Relaxed structures from a DFT study of these cases, among others:
- tricarbonyl(trimethylenemethane)ruthenium adsorbed on a full inhibitor layer of butanal (bound by butanal → C4H7O* + ½ H2; 4.0 per nm²) on bare W(110)
- the reaction Ru(tmm)(CO)3 → Ru(tmm)(CO)2* + CO* (Ru(tmm)(CO)3 = tricarbonyl(trimethylenemethane)ruthenium) at a full inhibitor layer of butanal (bound by butanal → C4H7O* + ½ H2; 4.0 per nm²) on bare W(110)
- the reaction Ru(tmm)(CO)3 → C7H5O3Ru* + H* (by C-H scission; Ru(tmm)(CO)3 = tricarbonyl(trimethylenemethane)ruthenium) at a full inhibitor layer of butanal (bound by butanal → C4H7O* + ½ H2; 4.0 per nm²) on bare W(110)
- the reaction [C4H7O]* + Ru(tmm)(CO)3 → [C4H7O]Ru(tmm)(CO)2* + CO (Ru(tmm)(CO)3 = tricarbonyl(trimethylenemethane)ruthenium) at a full inhibitor layer of butanal (bound by butanal → C4H7O* + ½ H2; 4.0 per nm²) on bare W(110)
- tricarbonyl(trimethylenemethane)ruthenium adsorbed on a full inhibitor layer of butanal (bound by butanal → C4H7O* + ½ H2; 4.0 per nm²), less one molecule per cell, on bare W(110)
- the reaction [C4H7O]* + Ru(tmm)(CO)3 → [C4H7O]Ru(tmm)(CO)2* + CO (Ru(tmm)(CO)3 = tricarbonyl(trimethylenemethane)ruthenium) at a full inhibitor layer of butanal (bound by butanal → C4H7O* + ½ H2; 4.0 per nm²), less one molecule per cell, on bare W(110)
- the reaction Ru(tmm)(CO)3 → Ru(tmm)(CO)2* + CO* (Ru(tmm)(CO)3 = tricarbonyl(trimethylenemethane)ruthenium) at a full inhibitor layer of butanal (bound by butanal → C4H7O* + ½ H2; 4.0 per nm²), less one molecule per cell, on bare W(110)
- the reaction Ru(tmm)(CO)3 → Ru(tmm)(CO)3* (between the inhibitors; Ru(tmm)(CO)3 = tricarbonyl(trimethylenemethane)ruthenium) at a full inhibitor layer of butanal (bound by butanal → C4H7O* + ½ H2; 4.0 per nm²), less one molecule per cell, on bare W(110)

They can include metastable forms and reference structures, such as a clean host or a free molecule. Learned potentials proposed many of the starting structures, and made any amorphous part.

A slab (C27H41O8RuW84), relaxed in r2SCAN+rVV10 with the first 42 atoms held:
161
Lattice="12.9382 0 0 -5.9863 11.47 0 0 0 27.5" pbc="T T F"
W 3.862 0.273 6
W 11.586 0.819 6
W 6.373 1.365 6
W 1.159 1.912 6
W 8.883 2.458 6
W 3.669 3.004 6
W -1.545 3.55 6
W 6.179 4.096 6
W 0.965 4.643 6
W 8.69 5.189 6
W 3.476 5.735 6
W -1.738 6.281 6
W 5.986 6.827 6
W 0.772 7.374 6
W 8.497 7.92 6
W 3.283 8.466 6
W -1.931 9.012 6
W 5.793 9.558 6
W 0.579 10.104 6
W -4.635 10.651 6
W 3.09 11.197 6
W 0 0 8.235
W 7.724 0.546 8.235
W 2.51 1.092 8.235
W 10.235 1.639 8.235
W 5.021 2.185 8.235
W -0.193 2.731 8.235
W 7.531 3.277 8.235
W 2.317 3.823 8.235
W 10.042 4.37 8.235
W 4.828 4.916 8.235
W -0.386 5.462 8.235
W 7.338 6.008 8.235
W 2.124 6.554 8.235
W -3.09 7.101 8.235
W 4.635 7.647 8.235
W -0.579 8.193 8.235
W 7.145 8.739 8.235
W 1.931 9.285 8.235
W -3.283 9.832 8.235
W 4.441 10.378 8.235
W -0.772 10.924 8.235
W 6.367 1.355 10.419
W 1.167 1.889 10.426
W 8.707 5.214 10.427
W 3.29 8.495 10.448
W 3.86 0.261 10.467
W 11.571 0.83 10.488
W 8.881 2.443 10.481
W 3.677 3.02 10.467
W -1.553 3.568 10.472
W 6.185 4.091 10.477
W 0.943 4.636 10.497
W 3.485 5.731 10.481
W -1.732 6.275 10.466
W 5.977 6.817 10.505
W 0.787 7.367 10.458
W 8.484 7.932 10.497
W -1.948 9.008 10.484
W 5.793 9.544 10.485
W 0.585 10.129 10.481
W -4.651 10.628 10.477
W 3.079 11.198 10.49
W 7.498 3.24 12.537
W 2.532 1.106 12.598
W 2.328 3.705 12.61
W 10.021 4.407 12.609
W 7.304 5.969 12.648
W 2.139 6.636 12.597
W 4.552 7.62 12.615
W -0.611 8.17 12.57
W 6.934 11.419 12.601
W 10.251 1.662 12.654
W 5.016 2.133 12.684
W -0.091 2.725 12.733
W -0.353 5.389 12.718
W 1.863 9.258 12.704
W -0.753 10.919 12.675
W 7.736 0.599 12.809
W 4.833 4.839 12.841
W -3.04 7.078 12.75
W 7.054 8.668 12.838
W -3.404 9.822 12.769
W 4.44 10.452 12.787
C 0.144 9.599 14.244
C 1.615 0.027 14.349
O 10.445 3.25 14.254
O 1.011 6.012 14.25
O 3.374 4.242 14.354
O 5.694 7.978 14.389
C -1.15 3.713 14.471
H -5.506 11.441 14.538
C 9.461 0.321 14.557
C 4.457 3.402 14.63
C 6.266 5.619 14.618
C -2.956 6.344 14.612
C 6.645 7.012 14.642
O 8.084 0.532 14.713
C -4.569 9.143 14.732
O 1.333 9.412 14.717
C 4.298 1.953 14.793
H 5.16 5.638 14.802
Ru -1.654 9.169 14.768
H 7.282 9.397 14.837
H 1.867 0.957 14.861
H 10.008 1.203 14.928
C -0.248 2.658 14.949
C 4.114 10.523 14.965
H 3.276 1.744 15.098
H -1.143 4.638 15.057
C -3.819 10.317 15.064
H 3.369 9.782 15.247
H -0.819 1.783 15.26
H 6.942 3.694 15.345
H -4.27 8.282 15.311
H 5.064 3.83 15.414
H 8.119 4.956 15.455
H 2.927 7.245 15.479
H 7.309 7.283 15.453
H 6.29 1.754 15.595
C 7.061 4.755 15.597
C 1.08 6.295 15.582
H 5.357 0.313 15.723
H 1.35 3.905 15.704
O -2.926 5.935 15.711
C 5.284 1.397 15.823
H 5.88 11.419 15.835
C 0.756 3.046 16.015
H 0.216 5.964 16.146
C 2.112 6.928 16.133
H 5.71 9.696 16.129
C 5.152 10.635 16.068
H 1.477 2.233 16.161
C -2.904 10.356 16.153
C -1.201 8.292 16.375
H -2.486 11.321 16.4
H -3.151 9.746 17.017
C 6.714 5.007 17.063
H 5.641 4.924 17.246
C 4.914 1.777 17.257
H -0.658 4.12 17.282
H 9.935 0.4 17.391
H 4.926 2.858 17.405
C 0.083 3.32 17.361
H 7.017 6.012 17.367
O -1.035 7.808 17.408
C 4.509 10.932 17.423
H 3.912 1.432 17.53
C 2.2 7.297 17.573
H 4.371 7.318 17.623
H -0.438 2.43 17.724
H 7.23 4.296 17.712
H 2.079 8.385 17.66
H 3.808 10.14 17.697
H 5.62 1.337 17.965
H 0.818 3.616 18.113
H 1.371 6.851 18.128
H 3.652 5.805 18.185
C 3.538 6.892 18.191
H 5.26 11.01 18.214
H 3.623 7.238 19.223

A slab (C27H41O8RuW84), relaxed in r2SCAN+rVV10 with the first 42 atoms held:
161
Lattice="12.9382 0 0 -5.9863 11.47 0 0 0 27.5" pbc="T T F"
W 3.862 0.273 6
W 11.586 0.819 6
W 6.373 1.365 6
W 1.159 1.912 6
W 8.883 2.458 6
W 3.669 3.004 6
W -1.545 3.55 6
W 6.179 4.096 6
W 0.965 4.643 6
W 8.69 5.189 6
W 3.476 5.735 6
W -1.738 6.281 6
W 5.986 6.827 6
W 0.772 7.374 6
W 8.497 7.92 6
W 3.283 8.466 6
W -1.931 9.012 6
W 5.793 9.558 6
W 0.579 10.104 6
W -4.635 10.651 6
W 3.09 11.197 6
W 0 0 8.235
W 7.724 0.546 8.235
W 2.51 1.092 8.235
W 10.235 1.639 8.235
W 5.021 2.185 8.235
W -0.193 2.731 8.235
W 7.531 3.277 8.235
W 2.317 3.823 8.235
W 10.042 4.37 8.235
W 4.828 4.916 8.235
W -0.386 5.462 8.235
W 7.338 6.008 8.235
W 2.124 6.554 8.235
W -3.09 7.101 8.235
W 4.635 7.647 8.235
W -0.579 8.193 8.235
W 7.145 8.739 8.235
W 1.931 9.285 8.235
W -3.283 9.832 8.235
W 4.441 10.378 8.235
W -0.772 10.924 8.235
W 6.376 1.356 10.412
W 8.708 5.189 10.424
W -1.725 6.266 10.444
W 3.079 11.203 10.45
W 3.867 0.267 10.475
W 11.605 0.818 10.487
W 1.175 1.912 10.455
W 8.88 2.463 10.477
W 3.666 3.021 10.495
W -1.544 3.546 10.451
W 6.187 4.091 10.492
W 0.959 4.647 10.475
W 3.479 5.73 10.494
W 5.965 6.818 10.506
W 0.758 7.383 10.462
W 8.482 7.903 10.481
W 3.272 8.472 10.473
W -1.956 8.996 10.463
W 5.792 9.536 10.468
W 0.565 10.109 10.477
W -4.646 10.648 10.496
W 0 0.022 12.619
W 10.24 1.617 12.56
W 5.019 2.157 12.636
W 7.542 3.259 12.581
W 2.263 3.838 12.636
W -0.404 5.43 12.57
W 7.313 5.939 12.641
W -3.107 7.094 12.633
W 1.916 9.285 12.579
W -0.798 10.904 12.587
W 2.526 1.119 12.698
W 4.614 7.646 12.667
W 7.093 8.743 12.745
W -3.283 9.928 12.654
W 4.406 10.391 12.724
W 7.697 0.531 12.773
W -0.177 2.723 12.792
W 10.03 4.348 12.774
W 4.804 4.875 12.831
W 2.095 6.606 12.763
W -0.605 8.16 12.772
C -3.819 8.238 14.026
C 9.512 0.402 14.448
O 3.438 4.223 14.368
O 5.912 7.937 14.365
C -1.178 4.183 14.492
C 1.166 8.058 14.516
O -4.459 9.231 14.515
C 3.939 1.817 14.571
C 4.344 3.208 14.636
O 8.151 0.518 14.692
H 10.032 1.39 14.655
H 2.812 1.712 14.701
O 10.392 4.29 14.704
H -0.651 5.155 14.73
C 6.327 5.556 14.691
C 6.749 6.913 14.723
O -0.216 8.127 14.744
H 1.65 9.052 14.745
H 5.22 5.52 14.83
C 4.271 10.698 14.915
C -0.472 2.984 14.969
C 1.95 6.905 14.967
H 12.188 0.163 15.211
H 11.738 2.266 15.349
H 7.063 3.594 15.28
H 5.02 3.473 15.441
H 1.312 6.123 15.377
H 7.538 7.213 15.407
H 3.764 7.964 15.368
H 3.6 9.999 15.417
H -1.485 11.377 15.38
H 5.75 1.126 15.503
C 4.671 0.967 15.606
C 7.117 4.641 15.622
H 8.174 4.914 15.551
H 1.247 4.04 15.72
H 3.814 6.257 15.74
H 6.102 9.964 15.731
C 5.544 10.902 15.717
C 3.187 7.148 15.81
H 1.343 2.305 15.885
C 0.656 3.152 15.971
H -2.362 5.976 16.199
C -2.577 9.698 16.645
Ru -1.144 8.503 16.83
O -3.524 10.331 16.845
C 4.234 1.302 17.032
C -2.541 6.731 16.955
H 3.153 1.217 17.145
C 6.661 4.751 17.077
H 0.038 5.918 17.058
H -3.576 7.015 17.108
C 5.266 11.357 17.148
H 10.731 0.848 17.169
H 5.597 4.525 17.19
H 4.525 2.321 17.296
C 2.959 7.438 17.289
C 0.159 9.784 17.283
C 0.142 3.217 17.409
H 6.817 5.766 17.448
H 2.306 8.297 17.442
H -0.667 3.941 17.517
H -0.245 2.244 17.716
H 7.223 4.067 17.714
O 0.916 10.565 17.669
H 4.627 10.63 17.656
H 6.192 11.452 17.718
H 4.701 0.63 17.752
H 2.512 6.579 17.792
C -0.249 6.675 17.776
H 3.916 7.648 17.776
C -1.632 6.898 18.036
H 0.939 3.495 18.104
H 0.46 6.874 18.567
C -1.859 8.091 18.817
H -2.88 8.404 19.002
H -1.152 8.336 19.6

A slab (C26H41O7RuW84), relaxed in r2SCAN+rVV10 with the first 42 atoms held:
159
Lattice="12.9382 0 0 -5.9863 11.47 0 0 0 27.5" pbc="T T F"
W 3.862 0.273 6
W 11.586 0.819 6
W 6.373 1.365 6
W 1.159 1.912 6
W 8.883 2.458 6
W 3.669 3.004 6
W -1.545 3.55 6
W 6.179 4.096 6
W 0.965 4.643 6
W 8.69 5.189 6
W 3.476 5.735 6
W -1.738 6.281 6
W 5.986 6.827 6
W 0.772 7.374 6
W 8.497 7.92 6
W 3.283 8.466 6
W -1.931 9.012 6
W 5.793 9.558 6
W 0.579 10.104 6
W -4.635 10.651 6
W 3.09 11.197 6
W 0 0 8.235
W 7.724 0.546 8.235
W 2.51 1.092 8.235
W 10.235 1.639 8.235
W 5.021 2.185 8.235
W -0.193 2.731 8.235
W 7.531 3.277 8.235
W 2.317 3.823 8.235
W 10.042 4.37 8.235
W 4.828 4.916 8.235
W -0.386 5.462 8.235
W 7.338 6.008 8.235
W 2.124 6.554 8.235
W -3.09 7.101 8.235
W 4.635 7.647 8.235
W -0.579 8.193 8.235
W 7.145 8.739 8.235
W 1.931 9.285 8.235
W -3.283 9.832 8.235
W 4.441 10.378 8.235
W -0.772 10.924 8.235
W 6.375 1.352 10.409
W 8.697 5.178 10.407
W 3.861 0.261 10.488
W 11.603 0.82 10.483
W 1.173 1.907 10.464
W 8.881 2.461 10.476
W 3.666 3.019 10.492
W -1.543 3.554 10.451
W 6.187 4.085 10.486
W 0.958 4.652 10.476
W 3.488 5.727 10.49
W -1.751 6.284 10.482
W 5.967 6.814 10.496
W 0.756 7.383 10.457
W 8.499 7.912 10.489
W 3.269 8.468 10.478
W -1.953 9.017 10.451
W 5.798 9.54 10.474
W 0.568 10.111 10.481
W -4.644 10.651 10.498
W 3.081 11.201 10.452
W 10.247 1.631 12.559
W 5.025 2.164 12.629
W 7.545 3.257 12.576
W 2.287 3.843 12.636
W -0.384 5.428 12.575
W 7.333 5.955 12.613
W -3.091 7.105 12.587
W 1.91 9.266 12.588
W -0.78 10.898 12.587
W 6.941 11.464 12.64
W 2.523 1.102 12.679
W 4.599 7.648 12.665
W -0.623 8.159 12.748
W 7.087 8.748 12.698
W -3.315 9.834 12.705
W 4.397 10.397 12.717
W 7.696 0.528 12.779
W -0.179 2.712 12.781
W 10.025 4.355 12.764
W 4.829 4.895 12.823
W 2.118 6.597 12.765
O 5.987 8.079 14.345
C 9.517 0.411 14.441
O 3.49 4.236 14.371
C -1.146 4.202 14.468
C 1.215 7.999 14.506
H 10.03 1.405 14.643
H 2.78 1.773 14.641
C 3.918 1.819 14.553
C 4.366 3.199 14.642
C 6.915 7.073 14.609
O 8.158 0.515 14.698
O 10.421 4.336 14.688
H -0.604 5.16 14.727
C 6.433 5.695 14.657
O -0.173 7.998 14.711
H 1.655 9.001 14.776
H 5.34 5.717 14.872
C 4.297 10.719 14.91
C -0.472 2.987 14.958
C 1.995 6.849 14.974
H 12.21 0.21 15.13
O -3.52 9.863 15.095
H -1.351 11.37 15.233
H 7.126 3.734 15.287
H 7.67 7.386 15.33
H 11.719 2.305 15.366
H 5.052 3.441 15.45
H 1.343 6.09 15.411
H 3.846 7.867 15.356
H 3.649 10.01 15.43
H 8.267 5.026 15.537
C 4.563 0.93 15.602
H 1.344 3.947 15.605
C 7.203 4.785 15.61
C -2.58 9.374 15.616
H 5.599 1.254 15.75
H 6.142 10.027 15.725
C 5.581 10.962 15.68
C 3.213 7.115 15.837
H 1.27 2.235 15.944
C 0.671 3.151 15.941
H 3.802 6.196 15.88
H -2.094 5.773 16.404
Ru -1.255 8.514 16.563
H 2.783 0.566 16.788
H -3.543 6.8 16.847
C 3.789 0.974 16.917
C -2.47 6.654 16.908
C -0.051 9.911 17.006
C 11.322 0.017 17.093
H 10.773 0.962 17.081
C 6.741 4.922 17.06
H 5.688 4.649 17.178
H 3.687 2.008 17.26
C 2.909 7.563 17.265
H 2.292 8.464 17.281
C 0.176 3.426 17.361
H -0.536 4.252 17.38
H 6.848 5.955 17.402
O 0.659 10.722 17.408
H 12.261 0.173 17.629
H 0.103 6.226 17.564
H 4.286 0.405 17.702
H 7.332 4.284 17.72
H 4.736 10.77 17.66
H -0.338 2.553 17.767
H 2.381 6.785 17.818
H 3.838 7.782 17.799
H 1.002 3.673 18.034
C -0.365 7.074 18.044
C -1.786 7.179 18.046
H -3.335 8.662 18.422
C -2.27 8.465 18.477
H 0.195 7.541 18.845
H -1.744 8.976 19.274

A slab (C27H41O8RuW84), relaxed in r2SCAN+rVV10 with the first 42 atoms held:
161
Lattice="12.9382 0 0 -5.9863 11.47 0 0 0 27.5" pbc="T T F"
W 3.862 0.273 6
W 11.586 0.819 6
W 6.373 1.365 6
W 1.159 1.912 6
W 8.883 2.458 6
W 3.669 3.004 6
W -1.545 3.55 6
W 6.179 4.096 6
W 0.965 4.643 6
W 8.69 5.189 6
W 3.476 5.735 6
W -1.738 6.281 6
W 5.986 6.827 6
W 0.772 7.374 6
W 8.497 7.92 6
W 3.283 8.466 6
W -1.931 9.012 6
W 5.793 9.558 6
W 0.579 10.104 6
W -4.635 10.651 6
W 3.09 11.197 6
W 0 0 8.235
W 7.724 0.546 8.235
W 2.51 1.092 8.235
W 10.235 1.639 8.235
W 5.021 2.185 8.235
W -0.193 2.731 8.235
W 7.531 3.277 8.235
W 2.317 3.823 8.235
W 10.042 4.37 8.235
W 4.828 4.916 8.235
W -0.386 5.462 8.235
W 7.338 6.008 8.235
W 2.124 6.554 8.235
W -3.09 7.101 8.235
W 4.635 7.647 8.235
W -0.579 8.193 8.235
W 7.145 8.739 8.235
W 1.931 9.285 8.235
W -3.283 9.832 8.235
W 4.441 10.378 8.235
W -0.772 10.924 8.235
W 6.366 1.349 10.424
W 1.165 1.889 10.436
W 8.698 5.2 10.412
W 3.292 8.493 10.436
W 3.86 0.265 10.47
W 11.567 0.829 10.478
W 8.88 2.443 10.479
W 3.675 3.02 10.474
W -1.551 3.569 10.465
W 6.18 4.087 10.473
W 0.94 4.641 10.495
W 3.484 5.729 10.479
W -1.752 6.281 10.476
W 5.972 6.817 10.491
W 0.782 7.369 10.458
W 8.499 7.925 10.521
W -1.943 9.032 10.483
W 5.799 9.55 10.487
W 0.586 10.126 10.469
W -4.652 10.637 10.497
W 3.085 11.196 10.486
W 7.496 3.234 12.536
W 2.558 1.135 12.628
W 10.253 1.664 12.64
W 2.333 3.728 12.618
W 10.017 4.414 12.603
W 7.324 5.966 12.632
W 2.127 6.629 12.595
W 4.541 7.617 12.604
W -0.66 8.163 12.585
W 5.036 2.166 12.699
W -0.095 2.738 12.731
W -0.391 5.414 12.739
W -3.085 7.078 12.659
W 1.893 9.255 12.672
W -0.702 10.9 12.684
W 6.94 11.446 12.653
W 7.743 0.6 12.818
W 4.839 4.849 12.829
W 7.034 8.656 12.828
W -3.43 9.781 12.819
W 4.455 10.459 12.795
H -2.286 11.17 13.549
C 0.236 9.496 14.146
C 1.453 0.019 14.224
O 10.416 3.289 14.264
O 0.993 6.049 14.259
O 3.403 4.293 14.361
O 5.673 7.944 14.369
C 9.462 0.346 14.527
C -1.174 3.739 14.467
C 4.459 3.426 14.649
C 6.308 5.609 14.604
C 6.662 7.008 14.62
O 1.446 9.368 14.65
O 8.083 0.528 14.719
H 1.747 0.991 14.66
C -4.714 9.181 14.723
H 9.988 1.262 14.85
C 4.266 1.992 14.806
H 5.218 5.604 14.837
H 7.136 9.391 14.824
C -0.276 2.677 14.943
H -1.159 4.678 15.038
Ru -1.541 9.141 15.016
C -4.055 10.405 15.032
C 4.184 10.604 14.987
H 3.235 1.778 15.088
H -0.834 1.791 15.243
H 7.124 3.713 15.289
H -4.358 8.351 15.311
H 3.478 9.831 15.288
H 5.098 3.84 15.418
H 8.217 5.065 15.39
H 7.294 7.294 15.449
H 6.25 1.774 15.612
C 7.174 4.778 15.558
C 1.067 6.299 15.596
H 2.976 7.138 15.564
C -2.129 7.477 15.597
H 5.318 0.329 15.696
H 1.353 3.895 15.687
H 6.223 11.038 15.653
C 5.243 1.41 15.826
C 0.749 3.041 15.997
H 1.452 2.208 16.119
H 0.18 6.002 16.148
O -2.376 6.456 16.104
C -3.063 10.419 16.065
C 5.236 10.834 16.08
C 2.127 6.848 16.183
H -2.65 11.39 16.302
H 10.952 0.266 16.645
H 5.569 8.741 16.56
C -0.606 9.39 16.625
C 6.835 4.975 17.034
H -3.341 9.861 16.956
C 5.326 9.675 17.068
H 5.784 4.768 17.242
C 4.865 1.751 17.268
H -0.633 4.119 17.294
H 7.029 6.005 17.343
H 4.855 2.83 17.436
C 0.102 3.312 17.355
H 3.872 1.379 17.532
O -0.051 9.535 17.619
H 4.371 9.532 17.579
H -0.419 2.424 17.721
H 7.441 4.32 17.661
C 2.218 7.085 17.651
H 4.349 6.717 17.8
H 2.303 8.161 17.84
H 6.089 9.866 17.826
H 5.581 1.312 17.966
H 0.853 3.595 18.098
H 3.353 5.292 18.114
H 1.294 6.759 18.138
C 3.423 6.373 18.266
H 3.495 6.566 19.338

A slab (C27H41O8RuW84), relaxed in r2SCAN+rVV10 with the first 42 atoms held:
161
Lattice="12.9382 0 0 -5.9863 11.47 0 0 0 27.5" pbc="T T F"
W 3.862 0.273 6
W 11.586 0.819 6
W 6.373 1.365 6
W 1.159 1.912 6
W 8.883 2.458 6
W 3.669 3.004 6
W -1.545 3.55 6
W 6.179 4.096 6
W 0.965 4.643 6
W 8.69 5.189 6
W 3.476 5.735 6
W -1.738 6.281 6
W 5.986 6.827 6
W 0.772 7.374 6
W 8.497 7.92 6
W 3.283 8.466 6
W -1.931 9.012 6
W 5.793 9.558 6
W 0.579 10.104 6
W -4.635 10.651 6
W 3.09 11.197 6
W 0 0 8.235
W 7.724 0.546 8.235
W 2.51 1.092 8.235
W 10.235 1.639 8.235
W 5.021 2.185 8.235
W -0.193 2.731 8.235
W 7.531 3.277 8.235
W 2.317 3.823 8.235
W 10.042 4.37 8.235
W 4.828 4.916 8.235
W -0.386 5.462 8.235
W 7.338 6.008 8.235
W 2.124 6.554 8.235
W -3.09 7.101 8.235
W 4.635 7.647 8.235
W -0.579 8.193 8.235
W 7.145 8.739 8.235
W 1.931 9.285 8.235
W -3.283 9.832 8.235
W 4.441 10.378 8.235
W -0.772 10.924 8.235
W 6.366 1.352 10.42
W 1.161 1.899 10.427
W 8.694 5.194 10.408
W 3.297 8.495 10.44
W 3.865 0.26 10.476
W 11.568 0.826 10.485
W 8.876 2.44 10.486
W 3.675 3.031 10.473
W -1.553 3.569 10.467
W 6.176 4.086 10.482
W 0.937 4.643 10.501
W 3.48 5.729 10.481
W -1.75 6.287 10.482
W 5.974 6.82 10.492
W 0.78 7.37 10.467
W 8.501 7.925 10.515
W -1.946 9.023 10.46
W 5.807 9.554 10.491
W 0.583 10.117 10.468
W -4.655 10.636 10.496
W 3.084 11.199 10.481
W 7.497 3.227 12.543
W 2.541 1.162 12.563
W 10.244 1.646 12.646
W 10.014 4.406 12.603
W 7.322 5.962 12.638
W 2.151 6.605 12.582
W -3.099 7.051 12.624
W 4.556 7.615 12.607
W -0.657 8.191 12.617
W 1.918 9.259 12.633
W 5.033 2.143 12.748
W -0.104 2.726 12.728
W 2.34 3.723 12.655
W -0.384 5.41 12.746
W -0.755 10.942 12.651
W -5.974 11.453 12.667
W 7.724 0.552 12.814
W 4.845 4.854 12.835
W 7.068 8.654 12.845
W -3.36 9.799 12.798
W 4.469 10.453 12.778
C -4.367 11.444 14.142
C 0.421 8.957 14.239
O 10.414 3.279 14.263
O 1.079 5.889 14.251
O 3.423 4.28 14.383
O 5.68 7.991 14.376
C 9.476 0.292 14.545
H 1.974 0.964 14.529
C -1.17 3.714 14.474
H -1.004 10.936 14.507
C 6.334 5.657 14.617
C 6.677 7.065 14.621
O 8.088 0.415 14.716
C 4.512 3.459 14.681
O 1.561 9.107 14.743
C -4.574 9.155 14.689
H 7.271 9.382 14.791
H 9.971 1.213 14.899
C 4.416 2.025 14.908
C -0.307 2.617 14.937
H 5.253 5.641 14.871
C -3.927 10.396 15.006
C 4.205 10.539 14.956
H -1.148 4.648 15.053
Ru -1.411 9.329 15.092
H 3.404 1.732 15.172
H -0.918 1.772 15.25
H 7.217 3.782 15.263
H -4.244 8.325 15.295
H 3.509 9.761 15.261
H 5.146 3.931 15.418
H 8.27 5.159 15.365
H 7.302 7.357 15.455
C 7.238 4.843 15.551
C 1.14 6.131 15.591
H 3.056 6.954 15.595
H 1.408 3.719 15.678
H 6.083 11.371 15.662
H 6.373 2.072 15.807
C -1.971 7.656 15.753
H 5.61 0.538 15.932
C 5.405 1.602 15.993
C 0.753 2.901 15.98
C 5.285 10.707 16.012
H 1.398 2.02 16.073
H 0.244 5.842 16.13
C -3 10.487 16.094
O -2.297 6.661 16.247
C 2.193 6.672 16.198
H 5.754 9.73 16.169
H 3.328 0.015 16.336
C -0.45 9.642 16.684
C 6.933 4.998 17.038
H -3.291 9.924 16.978
H 10.257 0.732 17.228
H -0.536 4.042 17.32
H 5.902 4.728 17.274
C 4.721 11.212 17.34
C 4.906 1.957 17.394
C 0.145 3.186 17.354
H 7.084 6.031 17.362
H 4.64 3.013 17.474
H 7.593 4.362 17.632
H 4.014 1.385 17.662
H -0.431 2.328 17.709
C 2.246 6.941 17.662
O 0.138 9.818 17.65
H 3.94 10.54 17.707
H 2.313 8.023 17.826
H 4.377 6.61 17.88
H 5.67 1.745 18.146
H 0.922 3.404 18.09
H 1.313 6.613 18.132
H 5.499 11.279 18.105
H 3.394 5.179 18.202
C 3.443 6.263 18.328
H 3.482 6.483 19.397

A slab (C20H35O5W84), relaxed in r2SCAN+rVV10 with the first 42 atoms held:
144
Lattice="12.9382 0 0 -5.9863 11.47 0 0 0 25" pbc="T T F"
W 3.862 0.273 6
W 11.586 0.819 6
W 6.373 1.365 6
W 1.159 1.912 6
W 8.883 2.458 6
W 3.669 3.004 6
W -1.545 3.55 6
W 6.179 4.096 6
W 0.965 4.643 6
W 8.69 5.189 6
W 3.476 5.735 6
W -1.738 6.281 6
W 5.986 6.827 6
W 0.772 7.374 6
W 8.497 7.92 6
W 3.283 8.466 6
W -1.931 9.012 6
W 5.793 9.558 6
W 0.579 10.104 6
W -4.635 10.651 6
W 3.09 11.197 6
W 0 0 8.235
W 7.724 0.546 8.235
W 2.51 1.092 8.235
W 10.235 1.639 8.235
W 5.021 2.185 8.235
W -0.193 2.731 8.235
W 7.531 3.277 8.235
W 2.317 3.823 8.235
W 10.042 4.37 8.235
W 4.828 4.916 8.235
W -0.386 5.462 8.235
W 7.338 6.008 8.235
W 2.124 6.554 8.235
W -3.09 7.101 8.235
W 4.635 7.647 8.235
W -0.579 8.193 8.235
W 7.145 8.739 8.235
W 1.931 9.285 8.235
W -3.283 9.832 8.235
W 4.441 10.378 8.235
W -0.772 10.924 8.235
W 6.382 1.35 10.407
W 1.175 1.898 10.436
W 8.694 5.194 10.403
W -1.953 9.021 10.438
W 3.87 0.268 10.469
W 11.592 0.829 10.514
W 8.886 2.444 10.491
W 3.67 3.015 10.473
W -1.546 3.575 10.487
W 6.184 4.092 10.48
W 0.932 4.645 10.49
W 3.494 5.733 10.475
W -1.748 6.293 10.488
W 5.972 6.82 10.497
W 0.766 7.368 10.486
W 8.49 7.905 10.481
W 3.285 8.492 10.476
W 5.802 9.549 10.485
W 0.582 10.115 10.493
W -4.647 10.648 10.482
W 3.088 11.203 10.482
W 5.03 2.166 12.625
W 7.504 3.245 12.557
W 2.322 3.767 12.577
W 9.989 4.429 12.611
W 7.331 5.956 12.633
W 2.165 6.572 12.596
W -3.097 7.101 12.607
W 4.582 7.632 12.639
W -3.297 9.806 12.608
W -0.784 10.929 12.597
W 6.952 11.449 12.646
W 2.535 1.068 12.653
W 10.241 1.658 12.658
W -0.601 8.2 12.699
W 7.101 8.748 12.727
W 1.88 9.258 12.664
W 7.702 0.541 12.803
W -0.075 2.72 12.772
W 4.827 4.894 12.822
W -0.359 5.442 12.787
W 4.401 10.447 12.77
O 10.44 3.294 14.256
O 0.996 6.015 14.337
O 5.916 8.082 14.337
O 3.481 4.186 14.356
C 3.891 1.757 14.536
C -1.155 3.742 14.486
C 9.428 0.314 14.559
H 2.754 1.702 14.615
C 0.113 7.056 14.626
C 6.849 7.087 14.61
C 0.627 8.431 14.606
H 1.765 8.357 14.602
O 8.042 0.422 14.732
C 4.342 3.135 14.651
C 6.382 5.701 14.657
H 9.927 1.225 14.929
H 5.284 5.718 14.869
C -0.288 2.664 14.983
C 4.125 10.536 14.953
H -1.428 11.249 15.007
H -1.142 4.675 15.067
H 7.092 3.751 15.296
H 7.588 7.404 15.346
H -0.879 1.829 15.358
H -0.557 6.807 15.45
H 3.413 9.816 15.361
H 6.088 11.327 15.394
C 4.537 0.769 15.493
H 5.022 3.372 15.465
H 1.376 3.898 15.59
C 7.148 4.801 15.624
H 8.21 5.061 15.564
H 0.462 10.332 15.579
H 5.579 1.061 15.658
C 0.2 9.294 15.785
H -0.889 9.243 15.884
C 5.329 10.69 15.872
C 0.789 3.06 15.971
H 5.804 9.714 15.983
H 1.482 2.222 16.089
H 2.785 0.243 16.655
C 3.797 0.622 16.818
H 1.96 8.932 17.001
C 6.66 4.928 17.066
C 0.873 8.853 17.084
H 10.5 0.778 17.161
H 5.602 4.665 17.154
C 4.966 11.256 17.244
H 3.72 1.584 17.332
C 0.21 3.414 17.342
H -0.464 4.273 17.278
H 0.634 7.815 17.329
H 6.77 5.955 17.421
H -1.67 11.395 17.479
H 7.228 4.276 17.732
H 4.244 10.608 17.749
H -0.36 2.578 17.755
H 0.558 9.48 17.921
H 5.848 11.342 17.884
H 1.003 3.668 18.049
